Relaxed structures: P-31c Ti6O(0001) on F-43m GaSb(111)B

3 cells of Ti6O(0001) on 4 of GaSb(111)B, with [01-10] along [10-1]; the film is strained by −2.1% and −2.1% in the plane and +1.1% along its normal. The learned potential PET-MAD placed the film on the substrate, for up to three pairs of terminations. DFT then relaxed up to 6 Å on each side of the interface, with the rest of the substrate held and the rest of the film rigid, and the same atoms of each slab alone.

The interface (28 Ga, 9 O, 28 Sb and 54 Ti atoms), relaxed in r2SCAN+rVV10:
119
Lattice="8.6404 0 0 4.3202 7.4828 0 0 0 51.84" pbc="T T F"
Sb 6.478 1.236 6.802
Ga 4.654 0.198 8.703
Ga 8.288 0.194 8.71
Ga 6.475 3.336 8.702
Ga 10.794 3.743 9.25
Sb 2.151 1.15 9.453
Sb 4.403 5.038 9.453
Sb 8.547 5.038 9.451
Sb 6.47 1.244 10.275
Ga 2.161 1.214 12.215
Ga 4.349 5.005 12.218
Ga 8.612 5.005 12.216
Ga 6.483 1.248 12.794
Sb 4.32 2.494 13.231
Sb 8.64 2.494 13.231
Sb 6.48 6.236 13.231
Sb 10.801 6.236 13.231
Ga 4.32 2.494 15.876
Ga 8.64 2.494 15.876
Ga 6.48 6.236 15.876
Ga 10.801 6.236 15.876
Sb 0 0 16.758
Sb 4.32 0 16.758
Sb 2.16 3.741 16.758
Sb 6.48 3.741 16.758
Ga 0 0 19.404
Ga 4.32 0 19.404
Ga 2.16 3.741 19.404
Ga 6.48 3.741 19.404
Sb 2.16 1.247 20.285
Sb 6.48 1.247 20.285
Sb 4.32 4.989 20.285
Sb 8.64 4.989 20.285
Ga 2.16 1.247 22.931
Ga 6.48 1.247 22.931
Ga 4.32 4.989 22.931
Ga 8.64 4.989 22.931
Sb 4.32 2.494 23.813
Sb 8.64 2.494 23.813
Sb 6.48 6.236 23.813
Sb 10.801 6.236 23.813
Ga 4.325 2.486 26.434
Ga 8.572 2.498 26.433
Ga 6.453 6.162 26.43
Ga 10.777 6.21 26.549
Sb 0.044 0.018 27.311
Sb 4.224 0.005 27.299
Sb 2.129 3.638 27.306
Sb 6.445 3.714 27.478
Ga 3.549 0.466 29.847
Ga 0.762 0.438 29.857
Ga 2.179 2.81 29.859
Sb 8.954 5.142 30.126
Sb 6.442 0.898 30.157
Sb 3.988 5.114 30.156
Ga 6.477 3.747 30.251
Ti 3.726 2.13 32.029
Ti 9.248 2.13 32.066
Ti 6.479 6.991 32.062
Ti 10.808 4.504 32.317
Ti 9.33 7.082 32.297
Ti 12.279 7.075 32.298
Ti 6.5 2.207 32.542
Ti 7.847 4.552 32.528
Ti 5.152 4.547 32.553
Ti 2.158 1.297 34.365
Ti 10.793 6.242 34.521
Ti 5.033 1.247 34.574
Ti 7.929 1.233 34.584
Ti 3.6 3.704 34.574
Ti 9.352 3.702 34.573
Ti 5.081 6.278 34.577
Ti 7.869 6.28 34.573
Ti 6.485 3.741 34.785
O 6.477 0.381 35.816
O 2.157 2.891 35.781
O 6.475 5.452 35.877
Ti 3.59 2.081 37.033
Ti 9.37 2.073 37.038
Ti 6.475 2.042 37.082
Ti 10.787 4.543 37.073
Ti 5.045 4.592 37.107
Ti 7.918 4.604 37.103
Ti 6.471 7.088 37.087
Ti 9.378 7.058 37.087
Ti 12.219 7.059 37.088
Ti 2.168 1.237 39.347
Ti 5.019 1.238 39.344
Ti 7.918 1.263 39.346
Ti 6.488 3.731 39.347
Ti 9.34 3.732 39.344
Ti 3.597 3.758 39.346
Ti 5.019 6.226 39.344
Ti 10.808 6.225 39.347
Ti 7.918 6.252 39.346
O 3.595 0.415 40.594
O 7.915 2.91 40.594
O 3.595 5.404 40.594
Ti 3.593 2.071 41.821
Ti 6.484 2.082 41.819
Ti 9.343 2.084 41.825
Ti 5.023 4.578 41.825
Ti 7.913 4.565 41.821
Ti 10.804 4.577 41.819
Ti 6.484 7.071 41.819
Ti 9.343 7.072 41.825
Ti 12.233 7.059 41.821
Ti 5.07 1.233 44.07
Ti 7.881 1.228 44.07
Ti 2.155 1.284 44.068
Ti 3.561 3.722 44.07
Ti 9.39 3.727 44.07
Ti 6.476 3.778 44.068
Ti 5.07 6.222 44.07
Ti 7.881 6.216 44.07
Ti 10.796 6.273 44.068
O 6.474 0.416 45.093
O 2.154 2.91 45.093
O 6.474 5.404 45.093

The strained slab of P-31c Ti6O(0001) alone (9 O and 54 Ti atoms), relaxed in r2SCAN+rVV10:
63
Lattice="8.6404 0 0 4.3202 7.4828 0 0 0 25.92" pbc="T T F"
Ti 3.565 2.031 6.59
Ti 9.301 2.042 6.599
Ti 6.421 2.065 6.589
Ti 4.98 4.537 6.599
Ti 7.885 4.524 6.589
Ti 10.741 4.56 6.589
Ti 9.3 7.032 6.599
Ti 12.206 7.019 6.589
Ti 6.421 7.054 6.589
Ti 2.124 1.244 8.79
Ti 5.023 1.218 8.792
Ti 7.86 1.213 8.78
Ti 3.54 3.708 8.78
Ti 6.444 3.738 8.789
Ti 9.344 3.712 8.792
Ti 5.024 6.206 8.792
Ti 7.861 6.202 8.78
Ti 10.764 6.232 8.789
O 6.443 0.392 10.055
O 2.123 2.886 10.055
O 6.443 5.38 10.055
Ti 6.446 2.044 11.305
Ti 3.558 2.069 11.304
Ti 9.337 2.055 11.306
Ti 5.017 4.549 11.306
Ti 10.766 4.539 11.305
Ti 7.878 4.563 11.304
Ti 6.446 7.033 11.305
Ti 9.337 7.044 11.306
Ti 12.198 7.057 11.304
Ti 2.134 1.214 13.572
Ti 4.986 1.215 13.569
Ti 7.884 1.241 13.572
Ti 3.564 3.735 13.572
Ti 6.454 3.708 13.572
Ti 9.306 3.71 13.569
Ti 4.986 6.204 13.569
Ti 7.884 6.23 13.572
Ti 10.774 6.203 13.572
O 3.561 0.393 14.819
O 7.881 2.887 14.819
O 3.561 5.381 14.819
Ti 3.559 2.049 16.047
Ti 6.45 2.06 16.045
Ti 9.309 2.061 16.05
Ti 7.88 4.543 16.047
Ti 4.989 4.556 16.05
Ti 10.77 4.554 16.045
Ti 6.45 7.048 16.045
Ti 9.309 7.05 16.05
Ti 12.2 7.037 16.047
Ti 5.036 1.211 18.295
Ti 7.847 1.206 18.295
Ti 2.122 1.262 18.293
Ti 3.527 3.7 18.295
Ti 9.356 3.705 18.295
Ti 6.442 3.756 18.293
Ti 5.036 6.199 18.295
Ti 7.847 6.194 18.295
Ti 10.762 6.25 18.293
O 6.441 0.393 19.318
O 2.12 2.888 19.318
O 6.441 5.382 19.318

The interface (28 Ga, 9 O, 28 Sb and 54 Ti atoms), relaxed in r2SCAN+rVV10:
119
Lattice="8.6404 0 0 4.3202 7.4828 0 0 0 50.4" pbc="T T F"
Sb 4.318 0.326 6.9
Ga 8.636 2.682 6.852
Sb 2.438 3.577 6.893
Sb 6.2 3.583 6.896
Ga 6.646 6.14 6.853
Ga 10.627 6.137 6.852
Sb 12.957 7.48 6.989
Ga 4.323 0.011 9.572
Ga 2.167 3.743 9.568
Ga 6.475 3.743 9.568
Ga 0.002 0.004 9.675
Sb 2.172 1.258 10.523
Sb 6.473 1.259 10.523
Sb 4.321 4.982 10.522
Sb 8.641 4.994 10.492
Ga 2.16 1.247 13.152
Ga 6.48 1.247 13.152
Ga 4.32 4.989 13.152
Ga 8.64 4.989 13.152
Sb 4.32 2.494 14.034
Sb 8.64 2.494 14.034
Sb 6.48 6.236 14.034
Sb 10.801 6.236 14.034
Ga 4.32 2.494 16.68
Ga 8.64 2.494 16.68
Ga 6.48 6.236 16.68
Ga 10.801 6.236 16.68
Sb 0 0 17.561
Sb 4.32 0 17.561
Sb 2.16 3.741 17.561
Sb 6.48 3.741 17.561
Ga 0 0 20.207
Ga 4.32 0 20.207
Ga 2.16 3.741 20.207
Ga 6.48 3.741 20.207
Sb 2.16 1.247 21.089
Sb 6.48 1.247 21.089
Sb 4.32 4.989 21.089
Sb 8.64 4.989 21.089
Ga 2.16 1.247 23.734
Ga 6.48 1.247 23.734
Ga 4.32 4.989 23.734
Ga 8.64 4.989 23.734
Sb 8.638 2.487 24.572
Sb 6.48 6.246 24.583
Sb 4.311 2.496 24.658
Sb 10.806 6.234 24.677
Ga 8.295 2.614 27.168
Ga 6.562 6.347 27.21
Ga 4.104 2.554 27.344
Ga 10.848 6.175 27.336
Sb 4.338 0.02 28.402
Sb 10.476 3.637 28.378
Sb 0.075 0.014 28.513
Sb 5.512 4.45 28.666
Ga 6.763 2.081 28.94
Ti 10.659 6.067 30.201
Ti 2.022 1.069 30.692
Ti 7.818 5.981 30.829
Ti 3.492 3.597 30.883
Ti 9.218 3.606 30.88
Ti 5.006 1.073 30.954
Ti 4.845 5.971 30.968
Ti 7.792 1.027 31.052
Ti 6.37 3.497 31.085
Ti 10.699 4.468 33.017
Ti 9.258 6.842 33.011
Ti 6.37 6.913 33.028
Ti 3.458 1.859 33.061
Ti 9.284 1.93 33.09
Ti 12.066 6.826 33.116
Ti 4.916 4.352 33.201
Ti 7.801 4.369 33.167
Ti 6.379 1.876 33.264
O 3.495 0.198 34.314
O 7.855 2.709 34.403
O 3.479 5.19 34.372
Ti 2.073 1.033 35.599
Ti 4.914 1.018 35.593
Ti 7.842 1.049 35.638
Ti 3.484 3.542 35.614
Ti 6.401 3.534 35.649
Ti 9.269 3.532 35.636
Ti 4.927 6.013 35.621
Ti 10.698 6.039 35.597
Ti 7.804 6.052 35.591
Ti 3.509 1.887 37.883
Ti 6.361 1.886 37.88
Ti 9.259 1.86 37.883
Ti 4.939 4.354 37.883
Ti 7.829 4.381 37.883
Ti 10.681 4.38 37.88
Ti 9.259 6.848 37.883
Ti 6.361 6.874 37.88
Ti 12.149 6.875 37.883
O 0.616 0.214 39.13
O 4.936 2.708 39.13
O 9.256 5.202 39.13
Ti 2.044 1.039 40.361
Ti 7.825 1.041 40.356
Ti 4.935 1.052 40.358
Ti 3.505 3.535 40.356
Ti 6.365 3.534 40.361
Ti 9.255 3.546 40.358
Ti 4.935 6.041 40.358
Ti 7.826 6.03 40.356
Ti 10.685 6.028 40.361
Ti 3.497 1.839 42.604
Ti 6.411 1.89 42.606
Ti 9.223 1.895 42.607
Ti 7.817 4.333 42.604
Ti 4.902 4.389 42.607
Ti 10.731 4.384 42.606
Ti 12.137 6.828 42.604
Ti 6.411 6.879 42.606
Ti 9.223 6.884 42.607
O 3.496 0.213 43.629
O 7.816 2.708 43.629
O 3.496 5.202 43.629
